Relaxed point defects in MoSnFe (F-43m)

Each is one defect in a periodic cell, named by the atoms that it adds and removes. Nearby atoms may have rearranged, and its site needn't be the most stable one. Unless it was free, the lattice is the bulk crystal's, which may come from another functional.

One Mo vacancy (Fe16Mo15Sn16, charge -2, atomic moments summing to 1.8 μB), loosely relaxed in r2SCAN:
47
Lattice="-5.8442 5.8442 -5.8442 5.8442 5.8442 -5.8442 -5.8442 -5.8442 -5.8442" pbc="T T T"
Fe -4.392 4.404 -13.162
Fe -1.445 7.319 -13.132
Mo -5.848 0.014 -11.675
Mo -8.762 2.923 -11.659
Sn -5.844 2.931 -11.689
Mo -2.913 2.914 -11.721
Sn -2.917 5.844 -11.684
Mo -0.004 5.856 -11.684
Mo -2.916 8.759 -11.656
Fe -4.385 1.435 -10.257
Fe -10.153 1.524 -10.168
Fe -1.439 4.377 -10.245
Mo -8.764 0.034 -8.767
Sn -5.843 0.003 -8.756
Mo -2.912 -0.028 -8.776
Sn 0.002 0.001 -8.82
Mo -5.814 2.929 -8.762
Sn -2.877 2.868 -8.825
Mo 0.017 2.915 -8.776
Mo -2.925 5.804 -8.759
Sn -0.002 5.848 -8.769
Mo -0.034 8.769 -8.773
Sn -5.842 5.843 -8.698
Sn -2.974 8.708 -8.72
Fe -4.309 4.321 -7.371
Fe 4.311 7.364 -7.368
Fe -4.393 -1.47 -7.286
Fe -1.443 1.447 -7.316
Fe 1.457 4.403 -7.289
Fe -1.461 7.286 -7.287
Mo -2.927 2.932 -5.889
Sn -5.844 -2.976 -5.845
Sn -2.917 0.006 -5.845
Mo -0.003 0.005 -5.834
Sn -0.002 2.919 -5.844
Sn -5.842 2.99 -5.849
Sn -2.976 5.845 -5.845
Sn 2.977 5.841 -5.849
Fe -1.441 -1.44 -4.374
Fe 1.438 1.437 -4.381
Fe -4.406 1.466 -4.411
Fe -1.457 4.405 -4.406
Fe 4.312 4.323 -4.327
Sn -2.973 2.972 -2.985
Sn -2.87 -2.864 -2.869
Mo -2.916 0.038 -2.93
Mo -0.035 2.918 -2.922

One Mo vacancy (Fe16Mo15Sn16, charge -1, atomic moments summing to 0.9 μB), loosely relaxed in r2SCAN:
47
Lattice="-5.8442 5.8442 -5.8442 5.8442 5.8442 -5.8442 -5.8442 -5.8442 -5.8442" pbc="T T T"
Fe -1.524 1.519 -13.186
Fe -4.388 4.385 -13.166
Mo -5.853 0.014 -11.678
Sn -5.85 2.927 -11.692
Mo -2.931 2.911 -11.708
Mo -5.833 5.841 -11.655
Sn -2.919 5.84 -11.687
Mo -2.915 8.759 -11.686
Sn -0.005 8.819 -11.689
Fe -4.39 1.437 -10.255
Fe -1.511 -1.488 -10.171
Fe -10.171 1.491 -10.193
Fe -7.281 4.398 -10.218
Fe -1.435 4.38 -10.241
Fe -4.391 7.288 -10.218
Mo -8.775 0.001 -8.774
Sn -5.847 0 -8.756
Mo -2.935 -0.006 -8.777
Sn -0.001 0.006 -8.779
Mo -5.833 2.931 -8.769
Sn -2.898 2.891 -8.817
Mo 0.004 2.93 -8.771
Mo -2.92 5.835 -8.761
Sn 0.002 5.852 -8.764
Mo -0.007 8.757 -8.773
Sn -2.944 8.73 -8.736
Fe -4.324 4.334 -7.359
Fe -4.385 -1.481 -7.297
Fe -7.301 1.477 -7.3
Fe -1.458 1.454 -7.309
Fe 1.459 4.392 -7.296
Fe -1.457 7.296 -7.299
Mo -2.936 2.935 -5.869
Sn 2.971 5.833 -5.854
Sn -2.957 5.853 -5.855
Sn -5.843 -2.959 -5.846
Mo -2.925 -2.924 -5.847
Mo -5.835 0.014 -5.837
Sn -2.921 -0.003 -5.838
Sn 0.002 2.921 -5.838
Fe -4.396 1.469 -4.396
Fe -1.458 4.41 -4.409
Sn -2.944 2.957 -2.969
Sn -2.899 -2.885 -2.905
Mo -2.916 0.013 -2.927
Sn -0.001 0.008 -2.854
Mo -0.007 2.915 -2.926

One Sn vacancy (Fe16Mo16Sn15, charge -1, atomic moments summing to 1.1 μB), loosely relaxed in r2SCAN:
47
Lattice="-5.8442 5.8442 -5.8442 5.8442 5.8442 -5.8442 -5.8442 -5.8442 -5.8442" pbc="T T T"
Fe -7.259 4.42 -16.067
Mo -2.902 5.879 -14.546
Fe -1.513 7.305 -13.159
Fe -4.371 4.377 -13.148
Mo -2.905 8.704 -11.774
Mo 0.027 0.041 -11.653
Sn -5.839 2.924 -11.69
Mo -2.922 2.877 -11.699
Sn -2.937 5.814 -11.655
Mo -0.011 5.861 -11.694
Sn -8.753 0.077 -11.615
Fe -4.391 1.391 -10.303
Fe -1.495 4.366 -10.208
Fe 1.6 1.654 -10.038
Sn -5.838 0.003 -8.77
Mo -2.922 -0.005 -8.813
Mo -6.087 2.914 -8.781
Sn -3.071 2.916 -8.775
Mo -0.115 2.925 -8.767
Sn -5.847 5.828 -8.751
Sn 0.025 5.821 -8.785
Sn -2.899 8.76 -8.793
Mo 0.02 8.766 -8.776
Sn 0.032 0.032 -8.735
Mo -2.927 5.839 -8.722
Fe 1.584 4.201 -7.492
Fe -7.262 -4.374 -7.275
Fe -4.37 -1.454 -7.317
Fe -1.494 1.485 -7.325
Fe -1.425 7.285 -7.317
Fe -4.37 4.449 -7.245
Sn -2.936 0.035 -5.876
Sn -5.847 2.94 -5.865
Sn 0.025 2.91 -5.872
Mo -2.929 2.968 -5.854
Mo 0.013 5.829 -5.869
Sn 2.932 5.771 -5.92
Sn -5.812 -2.888 -5.818
Mo -2.902 -2.853 -5.811
Mo -0.012 -0.001 -5.831
Fe -1.514 -1.469 -4.381
Fe 1.437 1.439 -4.39
Fe -4.404 1.461 -4.411
Fe -1.426 4.376 -4.409
Mo -2.907 -0.079 -2.989
Sn -2.899 2.9 -2.933
Mo 0.019 2.918 -2.927

One Sn vacancy (Fe16Mo16Sn15, charge -3, atomic moments summing to 0.9 μB), loosely relaxed in r2SCAN:
47
Lattice="-5.8442 5.8442 -5.8442 5.8442 5.8442 -5.8442 -5.8442 -5.8442 -5.8442" pbc="T T T"
Fe -7.27 4.414 -16.071
Sn -5.827 5.857 -14.583
Mo -2.913 5.949 -14.59
Fe -1.487 7.319 -13.168
Fe -4.381 4.376 -13.139
Mo -2.912 8.745 -11.821
Sn -8.758 0.039 -11.654
Mo 0.01 0.023 -11.665
Sn -5.846 2.916 -11.687
Mo -2.924 2.906 -11.696
Sn -2.927 5.84 -11.679
Fe -4.382 1.418 -10.276
Fe -1.48 4.382 -10.227
Fe -4.407 7.279 -10.225
Fe 1.51 1.547 -10.144
Sn -5.847 0.006 -8.779
Mo -2.924 0 -8.787
Mo -6.026 2.917 -8.777
Sn -2.994 2.918 -8.776
Mo 0.007 2.922 -8.771
Sn 0.018 5.833 -8.788
Sn -2.907 8.763 -8.783
Mo 0.015 8.764 -8.776
Sn -5.849 5.828 -8.746
Mo -2.925 5.836 -8.75
Fe 1.512 4.299 -7.392
Fe -7.275 -4.378 -7.282
Fe -4.385 -1.445 -7.317
Fe -1.48 1.468 -7.312
Fe -4.366 4.421 -7.271
Fe -1.43 7.284 -7.316
Mo -5.851 0.014 -5.856
Sn -2.927 0.013 -5.853
Sn -5.85 2.942 -5.863
Mo -2.926 2.944 -5.858
Sn 0.017 2.905 -5.858
Mo 0.006 5.831 -5.865
Sn 2.928 5.809 -5.881
Sn -5.827 -2.896 -5.836
Mo -0.006 -0.004 -5.831
Mo -2.913 -2.895 -5.742
Fe -1.488 -1.475 -4.371
Fe -4.406 1.468 -4.412
Fe -1.431 4.378 -4.409
Mo -2.911 -0.125 -2.949
Sn -2.907 2.911 -2.931
Mo 0.014 2.918 -2.928

One interstitial Mo atom (Fe16Mo17Sn16, charge +2, atomic moments summing to 2 μB), loosely relaxed in r2SCAN:
49
Lattice="-5.8442 5.8442 -5.8442 5.8442 5.8442 -5.8442 -5.8442 -5.8442 -5.8442" pbc="T T T"
Sn -5.754 5.758 -14.518
Fe -1.461 1.462 -13.138
Fe -4.359 4.355 -13.124
Mo -2.977 2.978 -11.753
Sn -8.741 0.005 -11.685
Mo -8.735 2.923 -11.706
Sn -5.855 2.906 -11.679
Sn -2.91 5.861 -11.689
Mo -2.928 8.742 -11.709
Sn -0.013 8.76 -11.679
Mo -5.837 5.832 -11.648
Fe -1.455 -1.447 -10.222
Fe -10.245 1.439 -10.248
Fe -4.354 1.461 -10.238
Mo -1.454 1.47 -10.222
Fe -7.302 4.373 -10.219
Fe -1.478 4.371 -10.232
Fe -4.383 7.301 -10.233
Mo -8.724 -0.018 -8.763
Sn -5.84 0.013 -8.786
Sn -8.779 2.902 -8.787
Mo -5.88 2.941 -8.751
Sn -0.005 5.839 -8.78
Mo -2.93 5.878 -8.764
Mo 0.001 8.733 -8.761
Sn -2.915 8.76 -8.785
Mo -2.963 -0.064 -8.708
Sn -3.013 3.005 -8.678
Mo 0.039 2.977 -8.699
Fe -4.363 -1.44 -7.326
Fe -7.302 1.465 -7.321
Fe -1.471 1.453 -7.311
Fe -4.402 4.406 -7.282
Fe 1.458 4.369 -7.318
Fe -1.457 7.304 -7.321
Sn -5.762 -2.834 -5.927
Mo -5.839 0.033 -5.86
Mo -5.788 5.782 -5.901
Mo -0.01 5.829 -5.864
Sn 2.853 5.757 -5.926
Sn -2.913 0.001 -5.823
Mo -2.93 2.927 -5.807
Sn -0.006 2.914 -5.838
Fe -4.386 1.459 -4.386
Fe -1.459 4.379 -4.381
Mo -2.925 -0.014 -2.94
Sn -0.01 0.013 -2.924
Sn -2.914 2.905 -2.928
Mo -0.003 2.928 -2.947

One interstitial Mo atom (Fe16Mo17Sn16, charge +4, atomic moments summing to 4.1 μB), loosely relaxed in r2SCAN:
49
Lattice="-5.8442 5.8442 -5.8442 5.8442 5.8442 -5.8442 -5.8442 -5.8442 -5.8442" pbc="T T T"
Sn -5.765 5.754 -14.519
Fe -1.458 1.46 -13.124
Fe -4.363 4.359 -13.135
Mo -2.99 2.972 -11.773
Sn -8.752 0.009 -11.673
Mo -8.742 2.927 -11.712
Sn -5.854 2.909 -11.674
Mo -5.838 5.836 -11.662
Sn -2.912 5.847 -11.681
Mo -2.926 8.726 -11.71
Sn -0.007 8.761 -11.68
Fe -1.453 -1.444 -10.228
Fe -4.345 1.461 -10.231
Mo -1.459 1.456 -10.234
Fe 1.426 1.455 -10.232
Fe -7.304 4.379 -10.227
Fe -1.466 4.364 -10.228
Fe -4.381 7.305 -10.229
Sn -5.849 0.01 -8.783
Sn -8.761 2.907 -8.783
Sn -0.007 5.843 -8.779
Mo 0.01 8.726 -8.75
Sn -2.912 8.765 -8.781
Mo -2.99 -0.051 -8.685
Mo -8.736 -0.016 -8.75
Mo -5.873 2.932 -8.749
Sn -2.998 3.01 -8.678
Mo 0.068 2.97 -8.687
Mo -2.93 5.882 -8.749
Fe -4.365 -1.445 -7.328
Fe -7.304 1.46 -7.315
Fe -1.461 1.46 -7.321
Fe -4.399 4.404 -7.29
Fe 1.446 4.363 -7.327
Fe -1.46 7.304 -7.306
Sn -5.765 -2.825 -5.93
Mo -5.838 0.038 -5.865
Sn 2.844 5.745 -5.932
Mo -5.774 5.792 -5.931
Mo -0.022 5.833 -5.866
Sn -2.913 0.005 -5.834
Mo -2.927 2.925 -5.819
Sn -0.005 2.912 -5.835
Fe -4.381 1.456 -4.385
Fe -1.459 4.379 -4.383
Mo -2.92 -0.007 -2.942
Sn -0.012 0.012 -2.932
Sn -2.909 2.905 -2.93
Mo 0 2.923 -2.94

One interstitial Mo atom (Fe16Mo17Sn16, charge +6, atomic moments summing to 2.1 μB), loosely relaxed in r2SCAN:
49
Lattice="-5.8442 5.8442 -5.8442 5.8442 5.8442 -5.8442 -5.8442 -5.8442 -5.8442" pbc="T T T"
Sn -5.775 5.755 -14.511
Fe -1.456 1.459 -13.122
Fe -4.357 4.349 -13.131
Sn -8.756 0.011 -11.678
Mo -8.737 2.931 -11.712
Sn -5.851 2.905 -11.677
Mo -2.987 3.011 -11.729
Mo -5.831 5.834 -11.653
Sn -2.919 5.859 -11.683
Mo -2.933 8.727 -11.706
Sn -0.004 8.751 -11.68
Mo -1.458 1.456 -10.259
Fe -4.342 1.465 -10.223
Fe 1.422 1.454 -10.228
Fe -7.299 4.38 -10.23
Fe -1.466 4.386 -10.229
Fe -1.453 10.227 -10.23
Mo -8.744 -0.023 -8.753
Sn -5.853 0.013 -8.783
Sn -8.757 2.902 -8.785
Mo -2.934 5.881 -8.754
Sn -0.004 5.853 -8.776
Mo 0.015 8.729 -8.754
Sn -2.912 8.757 -8.78
Mo -2.982 -0.072 -8.718
Mo -5.866 2.939 -8.749
Sn -2.987 3.011 -8.671
Mo 0.059 2.992 -8.722
Fe -4.353 -1.434 -7.341
Fe -7.304 1.459 -7.304
Fe -1.464 1.459 -7.312
Fe -4.408 4.41 -7.285
Fe 1.438 4.351 -7.338
Fe -1.459 7.303 -7.312
Sn -5.755 -2.813 -5.934
Mo -5.832 0.04 -5.862
Sn 2.834 5.739 -5.935
Mo -5.773 5.754 -5.89
Mo -0.029 5.83 -5.863
Sn -2.916 0.002 -5.841
Mo -2.936 2.925 -5.809
Sn -0.005 2.911 -5.844
Fe -4.377 1.459 -4.382
Fe 1.457 1.459 -4.382
Fe -1.464 4.375 -4.386
Mo -2.94 -0.018 -2.955
Mo 0.023 2.934 -2.955
Sn -0.011 0.014 -2.918
Sn -2.906 2.899 -2.914

One interstitial Mo atom (Fe16Mo17Sn16, charge +3, atomic moments summing to 3.1 μB), loosely relaxed in r2SCAN:
49
Lattice="-5.8442 5.8442 -5.8442 5.8442 5.8442 -5.8442 -5.8442 -5.8442 -5.8442" pbc="T T T"
Sn -5.761 5.76 -14.519
Fe -1.458 1.461 -13.124
Fe -4.367 4.36 -13.132
Mo -2.989 2.99 -11.76
Sn -8.751 0.009 -11.677
Mo -8.734 2.931 -11.704
Sn -5.854 2.907 -11.676
Mo -5.84 5.83 -11.655
Sn -2.909 5.849 -11.682
Mo -2.92 8.731 -11.699
Sn -0.009 8.758 -11.679
Fe -1.453 -1.44 -10.225
Fe -4.349 1.461 -10.231
Mo -1.459 1.457 -10.237
Fe 1.433 1.454 -10.233
Fe -7.302 4.379 -10.225
Fe -1.465 4.359 -10.226
Fe -4.381 7.302 -10.231
Mo -8.732 -0.017 -8.756
Sn -5.852 0.012 -8.781
Sn -8.76 2.908 -8.78
Mo -5.879 2.937 -8.754
Sn -0.008 5.85 -8.778
Mo -2.922 5.874 -8.757
Mo 0 8.734 -8.757
Sn -2.913 8.759 -8.778
Mo -2.987 -0.071 -8.699
Sn -3.002 3.004 -8.678
Mo 0.064 2.989 -8.7
Fe -4.366 -1.443 -7.329
Fe -7.303 1.461 -7.31
Fe -1.462 1.46 -7.326
Fe -4.398 4.401 -7.289
Fe 1.443 4.361 -7.329
Fe -1.461 7.304 -7.307
Sn -5.759 -2.83 -5.93
Mo -5.841 0.031 -5.857
Sn 2.841 5.748 -5.933
Mo -5.774 5.771 -5.916
Mo -0.027 5.83 -5.859
Sn -2.91 0.004 -5.838
Mo -2.923 2.93 -5.811
Sn -0.007 2.912 -5.837
Fe -4.38 1.458 -4.388
Fe -1.461 4.381 -4.382
Mo -2.919 -0.011 -2.955
Mo -0.002 2.931 -2.954
Sn -0.009 0.012 -2.927
Sn -2.912 2.908 -2.927

One interstitial Mo atom (Fe16Mo17Sn16, charge +5, atomic moments summing to 3 μB), loosely relaxed in r2SCAN:
49
Lattice="-5.8442 5.8442 -5.8442 5.8442 5.8442 -5.8442 -5.8442 -5.8442 -5.8442" pbc="T T T"
Sn -5.765 5.753 -14.512
Fe -1.458 1.46 -13.141
Fe -4.358 4.354 -13.125
Mo -2.989 2.972 -11.77
Sn -8.749 0.009 -11.674
Mo -8.743 2.93 -11.715
Sn -5.856 2.908 -11.677
Mo -5.835 5.832 -11.657
Sn -2.912 5.848 -11.682
Mo -2.933 8.73 -11.707
Sn -0.006 8.762 -11.682
Fe -1.451 -1.444 -10.228
Fe -4.345 1.463 -10.231
Mo -1.46 1.458 -10.229
Fe 1.422 1.454 -10.234
Fe -7.302 4.381 -10.227
Fe -1.469 4.364 -10.226
Sn -5.848 0.011 -8.786
Sn -8.764 2.903 -8.788
Sn -0.008 5.841 -8.783
Mo -2.938 5.882 -8.755
Mo 0.017 8.726 -8.757
Sn -2.91 8.767 -8.786
Mo -8.74 -0.022 -8.749
Mo -2.977 -0.042 -8.678
Mo -5.87 2.938 -8.747
Sn -3.003 3.013 -8.668
Mo 0.053 2.962 -8.681
Fe -4.36 -1.442 -7.334
Fe -7.303 1.459 -7.321
Fe -1.461 1.46 -7.307
Fe -4.404 4.411 -7.276
Fe 1.445 4.36 -7.332
Fe -1.46 7.303 -7.315
Sn -5.767 -2.826 -5.932
Mo -5.83 0.035 -5.862
Sn 2.848 5.749 -5.932
Mo -5.773 5.792 -5.931
Mo -0.021 5.83 -5.868
Sn -2.912 0.004 -5.83
Mo -2.929 2.93 -5.813
Sn -0.006 2.913 -5.832
Fe -4.378 1.459 -4.386
Fe 1.459 1.459 -4.385
Fe -1.461 4.373 -4.382
Mo -2.929 -0.016 -2.947
Sn -0.01 0.008 -2.93
Sn -2.91 2.906 -2.929
Mo 0.01 2.93 -2.948

One interstitial Mo atom (Fe16Mo17Sn16, charge +7, atomic moments summing to 3.1 μB), loosely relaxed in r2SCAN:
49
Lattice="-5.8442 5.8442 -5.8442 5.8442 5.8442 -5.8442 -5.8442 -5.8442 -5.8442" pbc="T T T"
Sn -5.767 5.758 -14.512
Fe -1.459 1.464 -13.121
Fe -4.36 4.355 -13.135
Sn -8.748 0.006 -11.682
Mo -8.735 2.937 -11.715
Sn -5.855 2.907 -11.678
Mo -3.001 2.972 -11.726
Sn -2.919 5.848 -11.686
Mo -2.928 8.733 -11.696
Sn -0.006 8.757 -11.679
Mo -5.842 5.836 -11.644
Fe -1.453 -1.442 -10.224
Fe 1.441 1.447 -10.235
Fe -4.376 1.463 -10.229
Mo -1.436 1.463 -10.246
Fe -7.303 4.378 -10.229
Fe -1.471 4.367 -10.232
Fe -4.384 7.301 -10.227
Mo -8.737 -0.024 -8.752
Sn -5.852 0.01 -8.783
Sn -8.762 2.905 -8.784
Mo -5.883 2.934 -8.755
Sn -0.005 5.839 -8.78
Mo -2.929 5.882 -8.77
Mo 0.011 8.724 -8.756
Sn -2.912 8.768 -8.783
Mo -2.995 -0.038 -8.716
Sn -2.991 2.996 -8.683
Mo 0.075 2.966 -8.707
Fe -4.361 -1.444 -7.336
Fe -7.303 1.459 -7.311
Fe -1.465 1.456 -7.313
Fe -4.399 4.4 -7.297
Fe 1.456 4.372 -7.325
Fe -1.457 7.3 -7.313
Sn -5.757 -2.821 -5.931
Mo -5.84 0.039 -5.855
Mo -5.766 5.776 -5.899
Mo -0.029 5.83 -5.861
Sn 2.84 5.757 -5.92
Sn -2.922 0.001 -5.838
Mo -2.924 2.917 -5.802
Sn 0.002 2.915 -5.843
Fe -4.384 1.461 -4.385
Fe -1.458 4.377 -4.389
Mo 0.014 2.933 -2.959
Mo -2.933 -0.007 -2.948
Sn -0.013 0.014 -2.927
Sn -2.908 2.905 -2.919

One interstitial Fe atom (Fe17Mo16Sn16, charge +2, atomic moments summing to 4.1 μB), relaxed in r2SCAN:
49
Lattice="-5.8442 5.8442 -5.8442 5.8442 5.8442 -5.8442 -5.8442 -5.8442 -5.8442" pbc="T T T"
Sn -5.783 5.771 -14.544
Fe -4.356 4.357 -13.128
Sn -8.74 0.006 -11.683
Mo -8.751 2.926 -11.7
Sn -5.859 2.91 -11.684
Mo -2.974 2.964 -11.736
Mo -5.845 5.83 -11.664
Sn -2.914 5.86 -11.685
Sn -0.011 8.754 -11.683
Fe -1.457 -1.446 -10.23
Fe 1.442 1.446 -10.241
Fe -4.364 1.463 -10.231
Fe -1.426 1.484 -10.196
Fe -7.304 4.371 -10.23
Fe -1.47 4.358 -10.236
Fe 1.456 7.302 -10.226
Mo -8.74 -0.012 -8.761
Sn -5.85 0.006 -8.777
Sn -8.767 2.907 -8.78
Mo -5.875 2.927 -8.762
Sn -0.01 5.837 -8.776
Mo 2.917 5.829 -8.767
Mo -2.925 5.868 -8.76
Mo 0.001 8.736 -8.758
Sn -2.912 8.761 -8.776
Mo -2.97 -0.045 -8.725
Sn -2.989 2.981 -8.704
Mo 0.041 2.956 -8.73
Fe -4.359 -1.443 -7.328
Fe -7.304 1.459 -7.317
Fe -1.467 1.453 -7.32
Fe -4.404 4.405 -7.284
Fe 1.452 4.369 -7.319
Fe -1.456 7.302 -7.314
Sn -5.789 -2.865 -5.916
Mo -5.845 0.013 -5.859
Mo 2.919 2.924 -5.859
Mo -5.792 5.8 -5.887
Mo 0.003 5.836 -5.852
Sn 2.886 5.8 -5.891
Sn -2.918 0 -5.827
Mo -2.924 2.928 -5.82
Sn -0.007 2.914 -5.844
Fe 1.46 1.461 -4.385
Fe -1.455 4.38 -4.387
Sn -0.011 0.003 -2.932
Sn -2.913 2.914 -2.933
Mo 0.002 2.932 -2.945
Fe -1.46 1.459 -1.459

One interstitial Fe atom (Fe17Mo16Sn16, charge +4, atomic moments summing to 4.2 μB), loosely relaxed in r2SCAN:
49
Lattice="-5.8442 5.8442 -5.8442 5.8442 5.8442 -5.8442 -5.8442 -5.8442 -5.8442" pbc="T T T"
Sn -5.791 5.772 -14.54
Fe -1.459 1.459 -13.137
Fe -4.352 4.354 -13.128
Sn -8.744 0.012 -11.675
Mo -8.759 2.924 -11.71
Sn -5.86 2.908 -11.676
Mo -2.965 2.942 -11.729
Mo -5.834 5.837 -11.663
Sn -2.91 5.855 -11.68
Mo -2.918 8.744 -11.706
Sn -0.011 8.754 -11.68
Fe -1.452 -1.45 -10.233
Fe 1.429 1.449 -10.236
Fe -4.35 1.466 -10.233
Fe -1.457 1.461 -10.219
Fe -7.308 4.378 -10.229
Fe -1.467 4.369 -10.234
Fe -4.381 7.306 -10.229
Fe 1.459 7.299 -10.228
Mo -8.746 -0.015 -8.75
Sn -5.85 0.016 -8.782
Sn -8.76 2.9 -8.784
Sn -0.014 5.842 -8.777
Mo -2.922 5.876 -8.752
Mo 0.001 8.732 -8.754
Sn -2.906 8.763 -8.78
Mo -2.963 -0.017 -8.733
Mo -5.863 2.932 -8.75
Mo 0.04 2.932 -8.736
Sn -2.974 2.989 -8.697
Fe -4.355 -1.437 -7.337
Fe -7.304 1.459 -7.315
Fe -1.462 1.457 -7.308
Fe -4.408 4.409 -7.283
Fe 1.439 4.354 -7.337
Fe -1.459 7.303 -7.303
Sn -5.795 -2.855 -5.91
Mo -5.846 0.024 -5.86
Mo -5.798 5.821 -5.886
Mo -0.001 5.839 -5.864
Sn 2.877 5.777 -5.907
Sn -2.915 0.005 -5.836
Mo -2.931 2.926 -5.819
Sn -0.005 2.913 -5.84
Fe -1.454 4.382 -4.384
Mo -2.927 -0.013 -2.933
Sn -0.012 0.012 -2.93
Sn -2.908 2.905 -2.931
Mo 0.007 2.93 -2.937

One interstitial Fe atom (Fe17Mo16Sn16, charge +3, atomic moments summing to 3.2 μB), loosely relaxed in r2SCAN:
49
Lattice="-5.8442 5.8442 -5.8442 5.8442 5.8442 -5.8442 -5.8442 -5.8442 -5.8442" pbc="T T T"
Sn -5.788 5.77 -14.539
Fe -1.458 1.458 -13.143
Fe -4.353 4.353 -13.127
Sn -8.742 0.011 -11.678
Mo -8.751 2.931 -11.703
Sn -5.859 2.905 -11.678
Mo -2.968 2.952 -11.719
Mo -5.846 5.832 -11.657
Sn -2.912 5.859 -11.683
Mo -2.922 8.756 -11.702
Sn -0.013 8.753 -11.682
Fe -1.454 -1.447 -10.234
Fe 1.429 1.447 -10.238
Fe -4.35 1.465 -10.23
Fe -1.44 1.472 -10.207
Fe -7.305 4.369 -10.232
Fe -1.467 4.365 -10.236
Fe 1.457 7.302 -10.227
Mo -8.741 -0.015 -8.756
Sn -5.852 0.013 -8.782
Sn -8.764 2.903 -8.784
Mo -5.875 2.933 -8.755
Sn -0.013 5.84 -8.779
Mo -2.926 5.873 -8.759
Mo 0.002 8.733 -8.758
Sn -2.907 8.762 -8.78
Mo -2.963 -0.029 -8.739
Mo 0.037 2.943 -8.743
Sn -2.978 2.988 -8.697
Fe -4.355 -1.441 -7.335
Fe -7.304 1.458 -7.318
Fe -1.463 1.455 -7.312
Fe -4.407 4.405 -7.284
Fe 1.444 4.363 -7.328
Fe -1.456 7.302 -7.31
Sn -5.792 -2.86 -5.915
Mo -5.847 0.018 -5.858
Mo -5.793 5.81 -5.874
Mo -0.005 5.831 -5.857
Sn 2.882 5.789 -5.902
Sn -2.915 0.002 -5.83
Mo -2.922 2.928 -5.811
Sn -0.008 2.914 -5.841
Fe 1.461 1.461 -4.384
Fe -1.455 4.386 -4.388
Mo -2.923 -0.013 -2.933
Sn -0.015 0.006 -2.932
Sn -2.907 2.911 -2.932
Mo -0.001 2.931 -2.947

One interstitial Fe atom (Fe17Mo16Sn16, charge +5, atomic moments summing to 5.1 μB), loosely relaxed in r2SCAN:
49
Lattice="-5.8442 5.8442 -5.8442 5.8442 5.8442 -5.8442 -5.8442 -5.8442 -5.8442" pbc="T T T"
Mo -2.902 5.832 -14.587
Sn -5.792 5.77 -14.541
Fe -7.304 1.459 -13.145
Fe -1.459 1.459 -13.13
Fe -4.356 4.352 -13.13
Sn -8.747 0.014 -11.671
Mo -8.749 2.93 -11.714
Sn -5.86 2.905 -11.673
Mo -2.979 2.946 -11.733
Mo -5.836 5.837 -11.665
Sn -2.909 5.849 -11.678
Mo -2.915 8.731 -11.703
Sn -0.011 8.759 -11.678
Fe -1.456 -1.443 -10.231
Fe -4.348 1.462 -10.226
Fe -1.46 1.456 -10.239
Fe 1.427 1.456 -10.228
Fe -7.304 4.379 -10.231
Fe -1.462 4.362 -10.23
Fe -4.382 7.303 -10.229
Sn -5.859 0.014 -8.782
Sn -8.75 2.903 -8.783
Sn -0.012 5.845 -8.779
Mo -2.918 5.879 -8.752
Mo -0.003 8.729 -8.752
Sn -2.907 8.761 -8.782
Mo -2.978 -0.022 -8.723
Mo -5.863 2.93 -8.743
Mo 0.059 2.94 -8.726
Sn -2.972 2.992 -8.698
Fe -4.355 -1.438 -7.334
Fe -7.304 1.459 -7.314
Fe -1.46 1.459 -7.323
Fe -4.406 4.409 -7.285
Fe 1.439 4.355 -7.334
Sn -5.788 -2.849 -5.911
Mo -5.849 0.034 -5.857
Mo -5.784 5.816 -5.89
Mo -0.015 5.833 -5.869
Sn 2.867 5.769 -5.911
Sn -2.914 0.008 -5.837
Mo -2.929 2.927 -5.822
Sn -0.006 2.911 -5.838
Fe -4.384 1.457 -4.385
Fe -1.459 4.382 -4.386
Mo -2.927 -0.01 -2.942
Sn -0.01 0.01 -2.931
Sn -2.91 2.906 -2.932
Mo 0.007 2.928 -2.943

One interstitial Sn atom (Fe16Mo16Sn17, charge +4), loosely relaxed in r2SCAN:
49
Lattice="-5.8442 5.8442 -5.8442 5.8442 5.8442 -5.8442 -5.8442 -5.8442 -5.8442" pbc="T T T"
Sn -5.892 5.786 -14.649
Fe -4.408 4.348 -13.188
Sn -5.888 2.924 -11.708
Mo -2.957 2.944 -11.705
Sn -0.046 2.916 -11.723
Sn -2.936 5.821 -11.747
Sn -3.07 0.114 -11.62
Sn 0.073 8.634 -11.571
Fe -1.516 4.356 -10.257
Fe -4.369 7.318 -10.309
Fe -4.466 1.472 -10.21
Sn -8.89 2.739 -8.903
Mo -5.787 2.803 -8.851
Sn -5.761 5.915 -8.938
Mo -8.804 -0.089 -8.812
Sn -5.893 -0.053 -8.79
Mo -2.958 -0.042 -8.781
Sn -2.936 2.896 -8.77
Mo -0.049 2.873 -8.797
Mo -2.92 5.807 -8.819
Sn -0.041 5.785 -8.785
Sn -2.937 8.735 -8.781
Sn 2.909 8.715 -8.77
Mo -0.025 8.721 -8.743
Fe -4.413 -1.495 -7.343
Fe -1.464 1.434 -7.338
Fe -7.301 1.462 -7.329
Fe -4.468 4.345 -7.34
Fe 1.495 4.345 -7.346
Sn 4.351 4.359 -7.331
Fe -1.466 7.273 -7.332
Mo -2.955 -2.945 -5.9
Mo -5.868 -0.049 -5.883
Sn -2.934 -0.037 -5.905
Mo -0.026 -0.01 -5.926
Mo -2.928 2.886 -5.858
Sn -0.044 2.928 -5.882
Sn -2.945 5.804 -5.905
Mo -0.068 5.839 -5.87
Mo -5.785 -5.784 -5.812
Mo 2.801 2.827 -5.792
Fe -4.463 -4.457 -4.463
Fe 4.319 4.359 -4.453
Fe -1.523 -1.493 -4.383
Fe -4.364 1.377 -4.38
Fe -1.52 4.352 -4.413
Mo -3.04 0.021 -3.052
Mo -0.028 2.909 -2.946
Fe -1.455 1.391 -1.494
